Relaxed structures from a DFT study of the solute In on the (111) surface of Pd (Fm-3m); unreconstructed, with the A step (close-packed, with a square microfacet), on the vicinal (557) surface with terraces 13.4 Å wide, one In per 8.2 Å of step

They can include metastable forms, forms that only their symmetry keeps from distorting, and reference structures, such as a clean host or a free molecule. Many lattices were held, and may come from another functional.

A slab (1 In and 83 Pd atoms), relaxed in PBEsol with the first 42 atoms held:
84
Lattice="8.2184 0 0 4.1092 13.6287 0 0 0 24.5" pbc="T T F"
Pd 3.424 9.292 5.493
Pd 6.164 9.292 5.493
Pd 8.903 9.292 5.493
Pd 4.794 11.633 5.883
Pd 7.534 11.633 5.883
Pd 10.273 11.633 5.883
Pd 2.055 0.344 6.272
Pd 4.794 0.344 6.272
Pd 7.534 0.344 6.272
Pd 3.424 2.684 6.662
Pd 6.164 2.684 6.662
Pd 8.903 2.684 6.662
Pd 2.055 5.025 7.051
Pd 4.794 5.025 7.051
Pd 7.534 5.025 7.051
Pd 3.424 7.365 7.44
Pd 6.164 7.365 7.44
Pd 8.903 7.365 7.44
Pd 4.794 9.705 7.83
Pd 7.534 9.705 7.83
Pd 10.273 9.705 7.83
Pd 6.164 12.046 8.219
Pd 8.903 12.046 8.219
Pd 11.643 12.046 8.219
Pd 0.685 0.757 8.608
Pd 3.424 0.757 8.608
Pd 6.164 0.757 8.608
Pd 2.055 3.097 8.998
Pd 4.794 3.097 8.998
Pd 7.534 3.097 8.998
Pd 3.424 5.438 9.387
Pd 6.164 5.438 9.387
Pd 8.903 5.438 9.387
Pd 4.794 7.778 9.777
Pd 7.534 7.778 9.777
Pd 10.273 7.778 9.777
Pd 3.424 10.118 10.166
Pd 6.164 10.118 10.166
Pd 8.903 10.118 10.166
Pd 4.794 12.459 10.555
Pd 7.534 12.459 10.555
Pd 10.273 12.459 10.555
Pd 2.054 1.172 10.928
Pd 4.794 1.172 10.928
Pd 7.534 1.174 10.925
Pd 3.424 3.525 11.309
Pd 6.164 3.524 11.308
Pd 8.903 3.524 11.308
Pd 2.054 5.87 11.73
Pd 4.794 5.87 11.73
Pd 7.534 5.87 11.73
Pd 3.424 8.183 12.131
Pd 6.164 8.186 12.129
Pd 8.903 8.186 12.129
Pd 4.789 10.521 12.519
Pd 7.534 10.529 12.495
Pd 10.278 10.521 12.519
Pd 11.643 12.847 12.899
Pd 6.162 12.861 12.877
Pd 8.905 12.861 12.877
Pd 0.685 1.566 13.236
Pd 3.424 1.576 13.234
Pd 6.164 1.566 13.236
Pd 2.053 3.928 13.602
Pd 4.796 3.928 13.602
Pd 7.534 3.918 13.601
Pd 3.424 6.275 14.131
Pd 6.169 6.267 14.131
Pd 8.898 6.267 14.131
Pd 4.801 8.586 14.474
Pd 7.534 8.607 14.459
Pd 10.266 8.586 14.474
Pd 6.171 10.933 14.849
Pd 8.896 10.933 14.849
In 3.424 10.898 15.013
Pd 4.801 13.27 15.232
Pd 7.534 13.263 15.199
Pd 10.266 13.27 15.232
Pd 2.06 1.947 15.561
Pd 4.789 1.947 15.561
Pd 7.534 1.934 15.561
Pd 6.166 4.242 15.875
Pd 8.901 4.242 15.875
Pd 3.424 4.256 15.872

A slab (1 In and 83 Pd atoms), relaxed in PBEsol with the first 42 atoms held:
84
Lattice="8.2184 0 0 4.1092 13.6287 0 0 0 24.5" pbc="T T F"
Pd 3.424 9.292 5.493
Pd 6.164 9.292 5.493
Pd 8.903 9.292 5.493
Pd 4.794 11.633 5.883
Pd 7.534 11.633 5.883
Pd 10.273 11.633 5.883
Pd 2.055 0.344 6.272
Pd 4.794 0.344 6.272
Pd 7.534 0.344 6.272
Pd 3.424 2.684 6.662
Pd 6.164 2.684 6.662
Pd 8.903 2.684 6.662
Pd 2.055 5.025 7.051
Pd 4.794 5.025 7.051
Pd 7.534 5.025 7.051
Pd 3.424 7.365 7.44
Pd 6.164 7.365 7.44
Pd 8.903 7.365 7.44
Pd 4.794 9.705 7.83
Pd 7.534 9.705 7.83
Pd 10.273 9.705 7.83
Pd 6.164 12.046 8.219
Pd 8.903 12.046 8.219
Pd 11.643 12.046 8.219
Pd 0.685 0.757 8.608
Pd 3.424 0.757 8.608
Pd 6.164 0.757 8.608
Pd 2.055 3.097 8.998
Pd 4.794 3.097 8.998
Pd 7.534 3.097 8.998
Pd 3.424 5.438 9.387
Pd 6.164 5.438 9.387
Pd 8.903 5.438 9.387
Pd 4.794 7.778 9.777
Pd 7.534 7.778 9.777
Pd 10.273 7.778 9.777
Pd 3.424 10.118 10.166
Pd 6.164 10.118 10.166
Pd 8.903 10.118 10.166
Pd 4.794 12.459 10.555
Pd 7.534 12.459 10.555
Pd 10.273 12.459 10.555
Pd 2.054 1.174 10.926
Pd 4.794 1.175 10.924
Pd 7.534 1.174 10.926
Pd 3.422 3.53 11.318
Pd 6.166 3.53 11.318
Pd 8.903 3.528 11.319
Pd 4.794 5.877 11.736
Pd 2.05 5.872 11.751
Pd 7.538 5.872 11.751
Pd 3.423 8.191 12.129
Pd 6.165 8.191 12.129
Pd 8.903 8.184 12.145
Pd 4.794 10.531 12.491
Pd 7.532 10.526 12.49
Pd 10.274 10.526 12.49
Pd 6.166 12.864 12.871
Pd 8.903 12.854 12.866
Pd 11.641 12.864 12.871
Pd 0.685 1.573 13.231
Pd 3.429 1.567 13.228
Pd 6.159 1.567 13.228
Pd 2.054 3.925 13.629
Pd 4.794 3.932 13.611
Pd 7.534 3.925 13.629
Pd 3.431 6.285 14.143
Pd 6.157 6.285 14.143
In 8.903 6.29 14.322
Pd 4.794 8.622 14.454
Pd 7.517 8.641 14.474
Pd 10.29 8.641 14.474
Pd 8.903 10.936 14.832
Pd 3.432 10.95 14.836
Pd 6.156 10.95 14.836
Pd 7.541 13.243 15.209
Pd 10.265 13.243 15.209
Pd 4.794 13.255 15.205
Pd 2.065 1.898 15.553
Pd 4.794 1.917 15.556
Pd 7.523 1.898 15.553
Pd 3.431 4.216 15.897
Pd 6.157 4.216 15.897
Pd 8.903 4.158 15.962

A slab (1 In and 83 Pd atoms), relaxed in PBEsol with the first 42 atoms held:
84
Lattice="8.2184 0 0 4.1092 13.6287 0 0 0 24.5" pbc="T T F"
Pd 3.424 9.292 5.493
Pd 6.164 9.292 5.493
Pd 8.903 9.292 5.493
Pd 4.794 11.633 5.883
Pd 7.534 11.633 5.883
Pd 10.273 11.633 5.883
Pd 2.055 0.344 6.272
Pd 4.794 0.344 6.272
Pd 7.534 0.344 6.272
Pd 3.424 2.684 6.662
Pd 6.164 2.684 6.662
Pd 8.903 2.684 6.662
Pd 2.055 5.025 7.051
Pd 4.794 5.025 7.051
Pd 7.534 5.025 7.051
Pd 3.424 7.365 7.44
Pd 6.164 7.365 7.44
Pd 8.903 7.365 7.44
Pd 4.794 9.705 7.83
Pd 7.534 9.705 7.83
Pd 10.273 9.705 7.83
Pd 6.164 12.046 8.219
Pd 8.903 12.046 8.219
Pd 11.643 12.046 8.219
Pd 0.685 0.757 8.608
Pd 3.424 0.757 8.608
Pd 6.164 0.757 8.608
Pd 2.055 3.097 8.998
Pd 4.794 3.097 8.998
Pd 7.534 3.097 8.998
Pd 3.424 5.438 9.387
Pd 6.164 5.438 9.387
Pd 8.903 5.438 9.387
Pd 4.794 7.778 9.777
Pd 7.534 7.778 9.777
Pd 10.273 7.778 9.777
Pd 3.424 10.118 10.166
Pd 6.164 10.118 10.166
Pd 8.903 10.118 10.166
Pd 4.794 12.459 10.555
Pd 7.534 12.459 10.555
Pd 10.273 12.459 10.555
Pd 2.055 1.177 10.93
Pd 4.794 1.176 10.928
Pd 7.533 1.177 10.93
Pd 3.425 3.524 11.307
Pd 6.163 3.524 11.307
Pd 8.903 3.531 11.33
Pd 2.057 5.867 11.738
Pd 4.794 5.871 11.738
Pd 7.531 5.867 11.738
Pd 3.424 8.185 12.125
Pd 6.164 8.185 12.125
Pd 8.903 8.188 12.113
Pd 4.794 10.525 12.49
Pd 7.533 10.525 12.489
Pd 10.274 10.525 12.489
Pd 6.164 12.863 12.871
Pd 8.903 12.863 12.868
Pd 11.642 12.863 12.871
Pd 0.685 1.578 13.241
Pd 3.424 1.579 13.242
Pd 6.164 1.579 13.242
Pd 2.055 3.938 13.645
Pd 4.794 3.941 13.614
Pd 7.533 3.938 13.645
Pd 3.429 6.289 14.148
Pd 6.159 6.289 14.148
Pd 8.903 6.287 14.14
Pd 4.794 8.614 14.46
Pd 7.535 8.607 14.456
Pd 10.272 8.607 14.456
Pd 3.426 10.925 14.83
Pd 6.162 10.925 14.83
Pd 8.903 10.916 14.827
Pd 4.794 13.244 15.197
Pd 7.54 13.227 15.202
Pd 10.266 13.227 15.202
Pd 2.053 1.912 15.574
Pd 4.794 1.921 15.558
Pd 7.536 1.912 15.574
Pd 3.427 4.231 15.914
Pd 6.161 4.231 15.914
In 8.903 4.295 16.022

A slab (1 In and 84 Pd atoms), relaxed in PBEsol with the first 42 atoms held:
85
Lattice="8.2184 0 0 4.1092 13.6287 0 0 0 24.5" pbc="T T F"
Pd 3.424 9.292 5.493
Pd 6.164 9.292 5.493
Pd 8.903 9.292 5.493
Pd 4.794 11.633 5.883
Pd 7.534 11.633 5.883
Pd 10.273 11.633 5.883
Pd 2.055 0.344 6.272
Pd 4.794 0.344 6.272
Pd 7.534 0.344 6.272
Pd 3.424 2.684 6.662
Pd 6.164 2.684 6.662
Pd 8.903 2.684 6.662
Pd 2.055 5.025 7.051
Pd 4.794 5.025 7.051
Pd 7.534 5.025 7.051
Pd 3.424 7.365 7.44
Pd 6.164 7.365 7.44
Pd 8.903 7.365 7.44
Pd 4.794 9.705 7.83
Pd 7.534 9.705 7.83
Pd 10.273 9.705 7.83
Pd 6.164 12.046 8.219
Pd 8.903 12.046 8.219
Pd 11.643 12.046 8.219
Pd 0.685 0.757 8.608
Pd 3.424 0.757 8.608
Pd 6.164 0.757 8.608
Pd 2.055 3.097 8.998
Pd 4.794 3.097 8.998
Pd 7.534 3.097 8.998
Pd 3.424 5.438 9.387
Pd 6.164 5.438 9.387
Pd 8.903 5.438 9.387
Pd 4.794 7.778 9.777
Pd 7.534 7.778 9.777
Pd 10.273 7.778 9.777
Pd 3.424 10.118 10.166
Pd 6.164 10.118 10.166
Pd 8.903 10.118 10.166
Pd 4.794 12.459 10.555
Pd 7.534 12.459 10.555
Pd 10.273 12.459 10.555
Pd 2.054 1.173 10.93
Pd 4.795 1.173 10.93
Pd 7.534 1.173 10.928
Pd 3.424 3.518 11.309
Pd 6.165 3.525 11.318
Pd 8.902 3.525 11.318
Pd 2.063 5.867 11.718
Pd 4.786 5.867 11.718
Pd 7.534 5.867 11.723
Pd 3.424 8.186 12.137
Pd 6.169 8.191 12.136
Pd 8.898 8.191 12.136
Pd 4.795 10.525 12.495
Pd 7.534 10.51 12.512
Pd 10.272 10.525 12.495
Pd 6.165 12.858 12.87
Pd 8.902 12.858 12.87
Pd 11.643 12.862 12.871
Pd 0.684 1.576 13.24
Pd 3.424 1.573 13.242
Pd 6.165 1.576 13.24
Pd 2.056 3.93 13.617
Pd 4.793 3.93 13.617
Pd 7.534 3.935 13.632
Pd 3.424 6.293 14.149
Pd 6.119 6.285 14.086
Pd 8.949 6.285 14.086
Pd 4.787 8.629 14.478
Pd 10.28 8.629 14.478
Pd 7.534 8.605 14.568
Pd 3.424 10.949 14.835
Pd 6.161 10.938 14.841
Pd 8.906 10.938 14.841
Pd 7.534 13.245 15.206
Pd 4.795 13.261 15.206
Pd 10.272 13.261 15.206
Pd 2.053 1.931 15.564
Pd 4.796 1.931 15.564
Pd 7.534 1.945 15.566
Pd 3.424 4.24 15.886
Pd 6.142 4.268 15.934
Pd 8.925 4.268 15.934
In 7.534 6.57 16.344

A slab (1 In and 84 Pd atoms), relaxed in PBEsol with the first 42 atoms held:
85
Lattice="8.2184 0 0 4.1092 13.6287 0 0 0 24.5" pbc="T T F"
Pd 3.424 9.292 5.493
Pd 6.164 9.292 5.493
Pd 8.903 9.292 5.493
Pd 4.794 11.633 5.883
Pd 7.534 11.633 5.883
Pd 10.273 11.633 5.883
Pd 2.055 0.344 6.272
Pd 4.794 0.344 6.272
Pd 7.534 0.344 6.272
Pd 3.424 2.684 6.662
Pd 6.164 2.684 6.662
Pd 8.903 2.684 6.662
Pd 2.055 5.025 7.051
Pd 4.794 5.025 7.051
Pd 7.534 5.025 7.051
Pd 3.424 7.365 7.44
Pd 6.164 7.365 7.44
Pd 8.903 7.365 7.44
Pd 4.794 9.705 7.83
Pd 7.534 9.705 7.83
Pd 10.273 9.705 7.83
Pd 6.164 12.046 8.219
Pd 8.903 12.046 8.219
Pd 11.643 12.046 8.219
Pd 0.685 0.757 8.608
Pd 3.424 0.757 8.608
Pd 6.164 0.757 8.608
Pd 2.055 3.097 8.998
Pd 4.794 3.097 8.998
Pd 7.534 3.097 8.998
Pd 3.424 5.438 9.387
Pd 6.164 5.438 9.387
Pd 8.903 5.438 9.387
Pd 4.794 7.778 9.777
Pd 7.534 7.778 9.777
Pd 10.273 7.778 9.777
Pd 3.424 10.118 10.166
Pd 6.164 10.118 10.166
Pd 8.903 10.118 10.166
Pd 4.794 12.459 10.555
Pd 7.534 12.459 10.555
Pd 10.273 12.459 10.555
Pd 2.055 1.174 10.929
Pd 4.794 1.172 10.93
Pd 7.533 1.174 10.929
Pd 3.424 3.526 11.31
Pd 6.164 3.526 11.31
Pd 8.903 3.529 11.307
Pd 2.057 5.876 11.732
Pd 4.794 5.875 11.733
Pd 7.532 5.876 11.732
Pd 3.427 8.19 12.135
Pd 6.161 8.19 12.135
Pd 8.903 8.189 12.127
Pd 4.794 10.524 12.506
Pd 7.535 10.527 12.492
Pd 10.272 10.527 12.492
Pd 6.164 12.859 12.883
Pd 8.903 12.862 12.884
Pd 11.643 12.859 12.883
Pd 0.685 1.57 13.238
Pd 3.423 1.569 13.24
Pd 6.165 1.569 13.24
Pd 2.055 3.928 13.599
Pd 4.794 3.931 13.6
Pd 7.533 3.928 13.599
Pd 3.424 6.279 14.143
Pd 6.165 6.279 14.143
Pd 8.903 6.276 14.138
Pd 4.794 8.598 14.483
Pd 7.537 8.603 14.463
Pd 10.269 8.603 14.463
Pd 8.903 10.928 14.842
Pd 3.401 10.913 14.862
Pd 6.187 10.913 14.862
Pd 4.794 13.269 15.246
Pd 7.539 13.251 15.229
Pd 10.267 13.251 15.229
Pd 2.058 1.928 15.566
Pd 4.794 1.929 15.562
Pd 7.53 1.928 15.566
Pd 3.425 4.234 15.87
Pd 6.163 4.234 15.87
Pd 8.903 4.229 15.869
In 4.794 11.345 17.089

A slab (1 In and 84 Pd atoms), relaxed in PBEsol with the first 42 atoms held:
85
Lattice="8.2184 0 0 4.1092 13.6287 0 0 0 24.5" pbc="T T F"
Pd 3.424 9.292 5.493
Pd 6.164 9.292 5.493
Pd 8.903 9.292 5.493
Pd 4.794 11.633 5.883
Pd 7.534 11.633 5.883
Pd 10.273 11.633 5.883
Pd 2.055 0.344 6.272
Pd 4.794 0.344 6.272
Pd 7.534 0.344 6.272
Pd 3.424 2.684 6.662
Pd 6.164 2.684 6.662
Pd 8.903 2.684 6.662
Pd 2.055 5.025 7.051
Pd 4.794 5.025 7.051
Pd 7.534 5.025 7.051
Pd 3.424 7.365 7.44
Pd 6.164 7.365 7.44
Pd 8.903 7.365 7.44
Pd 4.794 9.705 7.83
Pd 7.534 9.705 7.83
Pd 10.273 9.705 7.83
Pd 6.164 12.046 8.219
Pd 8.903 12.046 8.219
Pd 11.643 12.046 8.219
Pd 0.685 0.757 8.608
Pd 3.424 0.757 8.608
Pd 6.164 0.757 8.608
Pd 2.055 3.097 8.998
Pd 4.794 3.097 8.998
Pd 7.534 3.097 8.998
Pd 3.424 5.438 9.387
Pd 6.164 5.438 9.387
Pd 8.903 5.438 9.387
Pd 4.794 7.778 9.777
Pd 7.534 7.778 9.777
Pd 10.273 7.778 9.777
Pd 3.424 10.118 10.166
Pd 6.164 10.118 10.166
Pd 8.903 10.118 10.166
Pd 4.794 12.459 10.555
Pd 7.534 12.459 10.555
Pd 10.273 12.459 10.555
Pd 2.055 1.171 10.927
Pd 4.794 1.174 10.926
Pd 7.534 1.174 10.926
Pd 3.424 3.527 11.309
Pd 6.164 3.526 11.31
Pd 8.904 3.527 11.309
Pd 2.055 5.876 11.735
Pd 4.795 5.875 11.732
Pd 7.533 5.875 11.732
Pd 3.427 8.188 12.134
Pd 6.164 8.187 12.136
Pd 8.901 8.188 12.134
Pd 4.794 10.521 12.498
Pd 7.534 10.521 12.498
Pd 10.273 10.523 12.502
Pd 6.164 12.859 12.879
Pd 8.907 12.859 12.88
Pd 11.639 12.859 12.88
Pd 0.684 1.571 13.234
Pd 3.425 1.571 13.234
Pd 6.164 1.567 13.237
Pd 2.055 3.928 13.603
Pd 4.795 3.926 13.599
Pd 7.533 3.926 13.599
Pd 3.431 6.268 14.142
Pd 6.164 6.276 14.144
Pd 8.896 6.268 14.142
Pd 4.797 8.605 14.48
Pd 7.53 8.605 14.48
Pd 10.273 8.565 14.477
Pd 6.164 10.934 14.844
Pd 3.455 10.947 14.859
Pd 8.873 10.947 14.859
Pd 4.799 13.26 15.218
Pd 7.528 13.26 15.218
Pd 10.273 13.251 15.232
Pd 2.055 1.931 15.559
Pd 4.793 1.923 15.561
Pd 7.534 1.923 15.561
Pd 3.427 4.228 15.874
Pd 6.164 4.226 15.87
Pd 8.9 4.228 15.874
In 10.273 9.819 16.815
